Relaxed structures: Pnnm Ti2Se(100) on P4/mbm Nb3Si2(100)

2 cells of Ti2Se(100) on 4 of Nb3Si2(100), with [001] along [010]; the film is strained by −2.1% and −3.4% in the plane and +2.2% along its normal. The learned potential PET-MAD placed the film on the substrate, for up to three pairs of terminations. DFT then relaxed up to 6 Å on each side of the interface, with the rest of the substrate held and the rest of the film rigid, and the same atoms of each slab alone.

The interface (48 Nb, 24 Se, 32 Si and 48 Ti atoms), relaxed in r2SCAN+rVV10:
152
Lattice="0 6.7197 0 -13.9897 0 0 0 0 38.4" pbc="T T F"
Si -13.988 2.486 6.768
Si -10.49 2.486 6.768
Si -6.993 2.486 6.768
Si -3.495 2.486 6.768
Nb -12.239 4.305 7.322
Nb -8.742 4.305 7.322
Nb -5.245 4.305 7.322
Nb -1.747 4.305 7.322
Nb -12.241 1.18 8.214
Nb -8.744 1.18 8.214
Nb -5.246 1.18 8.214
Nb -1.749 1.18 8.214
Si -13.988 5.9 8.336
Si -10.491 5.9 8.336
Si -6.993 5.9 8.336
Si -3.496 5.9 8.336
Nb -13.988 3.363 9.326
Nb -10.491 3.363 9.326
Nb -6.993 3.363 9.326
Nb -3.496 3.363 9.326
Si -10.493 0.83 10.139
Si -6.996 0.83 10.139
Si -3.499 0.83 10.139
Si -0.001 0.83 10.139
Nb -12.241 5.587 10.492
Nb -8.744 5.587 10.492
Nb -5.246 5.587 10.492
Nb -1.749 5.587 10.492
Nb -12.242 2.194 11.522
Nb -8.744 2.194 11.522
Nb -5.247 2.194 11.522
Nb -1.749 2.194 11.522
Si -10.492 4.215 11.802
Si -6.995 4.215 11.802
Si -3.497 4.215 11.802
Si 0 4.215 11.802
Nb -10.492 0 12.657
Nb -6.995 0 12.657
Nb -3.497 0 12.657
Nb 0 0 12.657
Si -10.492 2.505 13.512
Si -6.995 2.505 13.512
Si -3.497 2.505 13.512
Si 0 2.505 13.512
Nb -12.241 4.514 13.811
Nb -8.744 4.514 13.811
Nb -5.246 4.514 13.811
Nb -1.749 4.514 13.811
Nb -12.227 1.131 14.827
Nb -1.763 1.133 14.841
Nb -8.727 1.163 14.872
Nb -5.271 1.163 14.881
Si -13.982 5.859 15.139
Si -10.461 5.867 15.165
Si -7.006 5.865 15.196
Si -3.529 5.869 15.154
Nb -13.98 3.337 15.953
Nb -10.457 3.367 16.028
Nb -3.548 3.352 16.023
Nb -7.014 3.366 16.128
Si -13.984 0.827 16.842
Si -3.566 0.833 16.889
Si -10.448 0.878 16.868
Si -7 0.857 16.957
Nb -12.191 5.571 17.113
Nb -1.774 5.578 17.07
Nb -8.738 5.535 17.221
Nb -5.297 5.552 17.172
Nb -12.275 2.217 18.11
Nb -1.758 2.197 18.067
Nb -8.715 2.222 18.309
Nb -5.263 2.272 18.28
Si -13.948 4.201 18.341
Si -3.504 4.28 18.46
Si -10.495 4.102 18.581
Si -7.027 4.213 18.852
Nb -0.085 6.608 19.334
Nb -10.557 6.674 19.289
Nb -3.398 6.686 19.42
Nb -6.929 0.121 19.518
Ti -12.25 4.578 20.347
Se -3.154 2.529 20.367
Ti -0.587 3.286 20.444
Ti -5 4.64 20.511
Ti -9.079 4.588 20.666
Ti -12.475 1.303 20.84
Ti -6.981 2.725 21.138
Se -1.868 5.366 21.08
Ti -9.163 1.221 21.293
Ti -4.849 1.074 21.444
Ti -1.396 1.124 21.555
Se -10.913 2.982 21.908
Se -11.003 6.248 21.935
Ti -7.188 6.14 21.966
Ti -13.672 5.939 22.482
Ti -13.512 2.994 22.673
Ti -2.426 3.179 22.945
Se -5.122 2.986 23.206
Ti -2.641 6.259 23.259
Se -5.16 6.248 23.447
Ti -9.053 2.974 23.689
Ti -9.13 6.262 23.73
Ti -11.342 1.259 23.864
Ti -11.367 4.592 23.86
Ti -6.956 1.312 24.084
Ti -6.933 4.513 24.15
Ti -0.805 1.23 24.579
Ti -0.776 4.606 24.755
Ti -4 1.32 24.899
Ti -3.959 4.576 24.966
Se -12.915 6.299 25.001
Se -12.905 2.896 25.083
Se -9.195 1.26 25.644
Se -9.206 4.602 25.669
Se -2.299 2.916 25.845
Se -2.357 6.311 25.866
Se -5.912 1.254 26.495
Ti -10.896 2.93 26.486
Se -5.912 4.614 26.495
Ti -10.896 6.29 26.486
Ti -7.748 2.933 27.037
Ti -7.748 6.292 27.037
Ti -13.987 2.929 27.339
Ti -13.987 6.289 27.339
Ti -2.131 1.253 27.72
Ti -4.396 2.934 27.676
Ti -2.131 4.613 27.72
Ti -4.396 6.294 27.676
Se -12.123 1.251 27.902
Se -12.123 4.611 27.902
Ti -9.566 1.253 28.436
Ti -9.566 4.613 28.436
Ti -6.545 1.254 29.048
Ti -6.545 4.614 29.048
Ti -13.954 1.25 29.631
Se -3.909 1.252 29.629
Ti -13.954 4.61 29.631
Se -3.909 4.612 29.629
Ti -11.638 2.931 29.747
Ti -11.638 6.291 29.747
Ti -2.055 2.93 30.001
Ti -2.055 6.289 30.001
Ti -8.428 2.93 30.382
Ti -8.428 6.29 30.382
Ti -5.356 2.932 30.783
Ti -5.356 6.292 30.783
Se -10.272 1.25 31.086
Se -10.272 4.61 31.086
Se -13.785 2.932 31.423
Se -13.785 6.292 31.423
Se -6.951 1.252 31.761
Se -6.951 4.612 31.761

The strained slab of Pnnm Ti2Se(100) alone (24 Se and 48 Ti atoms), relaxed in r2SCAN+rVV10:
72
Lattice="0 6.7197 0 -13.9897 0 0 0 0 25.6" pbc="T T F"
Se -3.088 2.942 7.092
Se -3.088 6.302 7.092
Ti -12.502 1.262 7.424
Ti -12.502 4.621 7.424
Ti -1.32 1.262 7.952
Ti -1.32 4.622 7.952
Ti -8.981 1.262 8.241
Ti -8.981 4.622 8.241
Ti -6.886 2.942 8.348
Ti -6.886 6.302 8.348
Ti -4.53 1.262 8.417
Ti -4.53 4.622 8.417
Se -10.93 2.942 8.519
Se -10.93 6.301 8.519
Ti -13.513 2.942 9.192
Ti -13.513 6.302 9.192
Ti -2.55 2.942 9.806
Ti -2.55 6.302 9.806
Se -5.147 2.942 10.236
Se -5.147 6.302 10.236
Ti -9.121 2.942 10.445
Ti -9.121 6.301 10.445
Ti -11.394 1.262 10.503
Ti -11.394 4.621 10.503
Ti -6.994 1.262 10.765
Ti -6.994 4.622 10.765
Ti -0.766 1.262 11.224
Ti -0.766 4.622 11.224
Ti -3.941 1.263 11.689
Se -12.915 2.942 11.697
Ti -3.941 4.623 11.689
Se -12.915 6.301 11.697
Se -9.228 1.262 12.364
Se -9.228 4.621 12.364
Se -2.271 2.943 12.505
Se -2.271 6.303 12.505
Se -5.93 1.264 13.17
Ti -10.913 2.941 13.162
Se -5.93 4.624 13.17
Ti -10.913 6.3 13.162
Ti -7.766 2.943 13.712
Ti -7.766 6.303 13.712
Ti -0.015 2.939 14.015
Ti -0.015 6.299 14.015
Ti -2.149 1.264 14.396
Ti -4.413 2.945 14.351
Ti -2.149 4.623 14.396
Ti -4.413 6.304 14.351
Se -12.14 1.261 14.578
Se -12.14 4.621 14.578
Ti -9.584 1.263 15.111
Ti -9.584 4.623 15.111
Ti -6.563 1.264 15.723
Ti -6.563 4.624 15.723
Ti -13.972 1.26 16.306
Se -3.927 1.262 16.304
Ti -13.972 4.62 16.306
Se -3.927 4.622 16.304
Ti -11.656 2.942 16.423
Ti -11.656 6.301 16.423
Ti -2.073 2.94 16.676
Ti -2.073 6.3 16.676
Ti -8.445 2.941 17.057
Ti -8.445 6.3 17.057
Ti -5.374 2.942 17.458
Ti -5.374 6.302 17.458
Se -10.29 1.26 17.761
Se -10.29 4.62 17.761
Se -13.803 2.942 18.098
Se -13.803 6.302 18.098
Se -6.969 1.262 18.436
Se -6.969 4.622 18.436

The interface (48 Nb, 24 Se, 32 Si and 48 Ti atoms), relaxed in r2SCAN+rVV10:
152
Lattice="0 6.7197 0 -13.9897 0 0 0 0 38.4" pbc="T T F"
Nb -10.493 6.678 6.837
Nb -6.995 6.678 6.837
Nb -3.498 6.678 6.837
Nb -0.001 6.678 6.837
Si -10.491 2.564 7.273
Si -6.994 2.564 7.273
Si -3.496 2.564 7.273
Si 0.001 2.564 7.273
Nb -12.239 4.481 7.929
Nb -8.742 4.481 7.929
Nb -5.245 4.481 7.929
Nb -1.747 4.481 7.929
Nb -12.24 1.118 8.709
Nb -8.743 1.118 8.709
Nb -5.245 1.118 8.709
Nb -1.748 1.118 8.709
Si -10.491 5.838 9.189
Si -6.994 5.838 9.189
Si -3.496 5.838 9.189
Si 0.001 5.838 9.189
Nb -10.494 3.339 9.933
Nb -6.997 3.339 9.933
Nb -3.499 3.339 9.933
Nb -0.002 3.339 9.933
Si -10.492 0.865 10.798
Si -6.995 0.865 10.798
Si -3.497 0.865 10.798
Si 0 0.865 10.798
Nb -12.241 5.6 11.152
Nb -8.743 5.6 11.152
Nb -5.246 5.6 11.152
Nb -1.748 5.6 11.152
Nb -12.241 2.206 12.151
Nb -8.744 2.206 12.151
Nb -5.246 2.206 12.151
Nb -1.749 2.206 12.151
Si -10.492 4.215 12.45
Si -6.995 4.215 12.45
Si -3.497 4.215 12.45
Si 0 4.215 12.45
Nb -10.492 0 13.305
Nb -6.995 0 13.305
Nb -3.497 0 13.305
Nb 0 0 13.305
Si -6.991 2.496 14.133
Si -10.502 2.512 14.167
Si -3.487 2.515 14.166
Si 0.001 2.515 14.178
Nb -8.749 4.516 14.437
Nb -5.229 4.515 14.444
Nb -12.247 4.522 14.463
Nb -1.744 4.511 14.468
Nb -8.753 1.141 15.477
Nb -12.248 1.155 15.518
Nb -5.226 1.158 15.501
Nb -1.751 1.173 15.543
Si -10.516 5.877 15.826
Si -6.973 5.878 15.765
Si -3.476 5.882 15.81
Si -0.02 5.888 15.843
Nb -6.972 3.326 16.583
Nb -10.482 3.36 16.687
Nb -3.491 3.352 16.707
Nb -0.008 3.376 16.721
Si -10.497 0.797 17.628
Si -6.974 0.78 17.554
Si -3.487 0.822 17.613
Si -0.03 0.855 17.613
Nb -8.716 5.548 17.646
Nb -5.213 5.585 17.707
Nb -12.271 5.525 17.766
Nb -1.787 5.537 17.831
Nb -8.692 2.247 18.686
Nb -12.231 2.352 18.742
Nb -5.26 2.19 18.8
Nb -1.846 2.214 19.021
Si -6.839 4.198 18.977
Si -0.179 4.168 19.309
Si -3.574 4.252 19.287
Ti -0.299 0.003 20.03
Si -8.941 4.558 19.992
Ti -3.669 0.021 20.235
Ti -7.04 6.48 20.18
Ti -9.937 0.129 20.28
Se -11.728 4.572 20.259
Se -12.148 0.978 20.945
Ti -7.255 2.942 21.002
Ti -1.842 4.725 21.262
Ti -10.211 2.883 21.381
Ti -13.472 3.02 21.537
Ti -3.957 3.02 21.456
Se -5.674 1.216 21.79
Ti -1.879 1.336 21.792
Se -5.785 4.802 21.936
Ti -8.384 1.142 22.476
Ti -8.453 4.929 22.495
Ti -11.367 4.801 23.005
Ti -11.358 1.353 23.258
Se -13.964 4.822 23.276
Se -13.981 1.393 23.501
Ti -3.931 1.34 23.687
Ti -3.92 4.806 23.694
Ti -6.192 3.013 23.788
Ti -6.22 6.41 23.872
Ti -1.817 3.145 24.039
Ti -1.78 6.39 24.134
Ti -9.616 3.064 24.521
Ti -9.588 6.425 24.648
Ti -12.798 3.132 24.917
Se -7.753 1.401 24.993
Se -7.742 4.708 24.986
Ti -12.766 6.399 24.96
Se -4.039 3.072 25.614
Se -4.052 6.431 25.647
Se -11.149 1.407 25.845
Se -11.104 4.743 25.809
Ti -5.734 1.392 26.454
Se -0.751 3.076 26.463
Ti -5.734 4.752 26.454
Se -0.751 6.436 26.463
Ti -2.587 1.395 27.005
Ti -2.587 4.755 27.005
Ti -8.826 1.391 27.308
Ti -8.826 4.751 27.308
Ti -13.224 1.396 27.644
Ti -13.224 4.756 27.644
Ti -10.96 3.075 27.688
Ti -10.96 6.435 27.688
Se -6.962 3.073 27.87
Se -6.962 6.433 27.87
Ti -4.405 3.075 28.404
Ti -4.405 6.435 28.404
Ti -1.384 3.076 29.016
Ti -1.384 6.436 29.016
Se -12.738 3.074 29.597
Ti -8.793 3.072 29.599
Se -12.738 6.434 29.597
Ti -8.793 6.432 29.599
Ti -6.477 1.393 29.715
Ti -6.477 4.753 29.715
Ti -10.884 1.392 29.969
Ti -10.884 4.752 29.969
Ti -3.267 1.392 30.35
Ti -3.267 4.752 30.35
Ti -0.195 1.394 30.751
Ti -0.195 4.754 30.751
Se -5.111 3.072 31.054
Se -5.111 6.432 31.054
Se -8.624 1.394 31.391
Se -8.624 4.754 31.391
Se -1.79 3.074 31.729
Se -1.79 6.433 31.729

The interface (48 Nb, 24 Se, 32 Si and 48 Ti atoms), relaxed in r2SCAN+rVV10:
152
Lattice="0 6.7197 0 -13.9897 0 0 0 0 38.4" pbc="T T F"
Nb -12.242 1.27 6.945
Nb -8.744 1.27 6.945
Nb -5.247 1.27 6.945
Nb -1.749 1.27 6.945
Si -10.494 5.93 6.984
Si -6.996 5.93 6.984
Si -3.499 5.93 6.984
Si -0.002 5.93 6.984
Nb -10.494 3.372 7.846
Nb -6.997 3.372 7.846
Nb -3.499 3.372 7.846
Nb -0.002 3.372 7.846
Si -10.493 0.862 8.747
Si -6.996 0.862 8.747
Si -3.499 0.862 8.747
Si -0.001 0.862 8.747
Nb -12.241 5.603 9.076
Nb -8.744 5.603 9.076
Nb -5.246 5.603 9.076
Nb -1.749 5.603 9.076
Nb -12.242 2.197 10.093
Nb -8.744 2.197 10.093
Nb -5.247 2.197 10.093
Nb -1.749 2.197 10.093
Si -10.493 4.182 10.35
Si -6.996 4.182 10.35
Si -3.498 4.182 10.35
Si -0.001 4.182 10.35
Nb -10.494 6.71 11.226
Nb -6.997 6.71 11.226
Nb -3.499 6.71 11.226
Nb -0.002 6.71 11.226
Si -10.492 2.505 12.067
Si -6.995 2.505 12.067
Si -3.497 2.505 12.067
Si 0 2.505 12.067
Nb -12.241 4.514 12.366
Nb -8.744 4.514 12.366
Nb -5.246 4.514 12.366
Nb -1.749 4.514 12.366
Nb -12.241 1.154 13.418
Nb -8.744 1.154 13.418
Nb -5.246 1.154 13.418
Nb -1.749 1.154 13.418
Si -10.492 5.865 13.717
Si -6.995 5.865 13.717
Si -3.497 5.865 13.717
Si 0 5.865 13.717
Nb -3.522 3.306 14.596
Nb -0.007 3.334 14.565
Nb -10.48 3.373 14.554
Nb -6.983 3.355 14.593
Si -10.47 0.864 15.396
Si -6.984 0.817 15.471
Si -3.537 0.766 15.524
Si -0.004 0.817 15.505
Nb -5.268 5.538 15.693
Nb -1.759 5.512 15.684
Nb -12.229 5.577 15.663
Nb -8.716 5.583 15.681
Nb -1.822 2.175 16.72
Nb -12.193 2.259 16.682
Nb -8.706 2.273 16.686
Nb -5.307 2.152 16.858
Si -13.956 4.166 17.025
Si -10.463 4.249 17.031
Si -3.583 4.168 17.038
Si -7.001 4.242 17.126
Nb -10.426 0.087 17.88
Nb -6.902 0.045 18.109
Nb -13.892 0.08 18.104
Nb -3.518 6.612 18.21
Nb -1.763 4.268 18.677
Si -10.165 2.5 18.779
Nb -12.229 4.851 18.812
Si -3.62 2.37 19.006
Si -7.142 2.556 19.015
Nb -5.23 4.489 18.993
Nb -8.78 4.815 18.96
Si -12.531 2.213 19.418
Se -1.528 6.06 20.303
Ti -10.776 0.516 20.508
Se -1.346 2.461 20.454
Ti -10.776 3.868 20.742
Ti -7.714 0.621 20.953
Ti -13.661 0.682 21.146
Ti -5.41 2.188 21.07
Ti -13.741 4.212 21.117
Ti -7.479 3.905 21.288
Ti -3.186 4.092 21.252
Ti -5.468 5.922 21.3
Ti -3.073 0.86 21.424
Se -9.353 5.62 21.786
Se -9.384 2.229 21.892
Ti -12.007 2.263 22.388
Ti -11.964 5.68 22.4
Ti -1.054 2.459 23.012
Ti -1.037 5.788 22.974
Se -3.691 2.438 23.243
Se -3.649 5.76 23.203
Ti -7.528 2.321 23.627
Ti -7.549 5.72 23.592
Ti -9.823 0.605 23.749
Ti -9.8 4.003 23.736
Ti -5.44 0.699 23.877
Ti -5.476 4.081 23.855
Ti -13.237 0.696 24.408
Ti -13.252 4.052 24.412
Ti -2.45 0.722 24.752
Ti -2.449 4.078 24.756
Se -11.394 2.352 24.87
Se -11.401 5.698 24.88
Se -7.688 0.673 25.51
Se -7.685 4.038 25.504
Se -0.787 2.376 25.665
Se -0.789 5.742 25.658
Se -4.399 0.685 26.314
Ti -9.382 2.362 26.305
Se -4.399 4.045 26.314
Ti -9.382 5.722 26.305
Ti -6.235 2.364 26.856
Ti -6.235 5.724 26.856
Ti -12.474 2.36 27.158
Ti -12.474 5.72 27.158
Ti -0.618 0.685 27.539
Ti -2.882 2.366 27.495
Ti -0.618 4.045 27.539
Ti -2.882 5.726 27.495
Se -10.609 0.682 27.721
Se -10.609 4.042 27.721
Ti -8.052 0.684 28.254
Ti -8.052 4.044 28.254
Ti -5.032 0.685 28.867
Ti -5.032 4.045 28.867
Ti -12.441 0.682 29.45
Se -2.396 0.684 29.448
Ti -12.441 4.042 29.45
Se -2.396 4.043 29.448
Ti -10.125 2.363 29.566
Ti -10.125 5.723 29.566
Ti -0.542 2.361 29.82
Ti -0.542 5.721 29.82
Ti -6.914 2.362 30.201
Ti -6.914 5.722 30.201
Ti -3.843 2.363 30.602
Ti -3.843 5.723 30.602
Se -8.758 0.681 30.904
Se -8.758 4.041 30.904
Se -12.272 2.363 31.242
Se -12.272 5.723 31.242
Se -5.438 0.683 31.58
Se -5.438 4.043 31.58
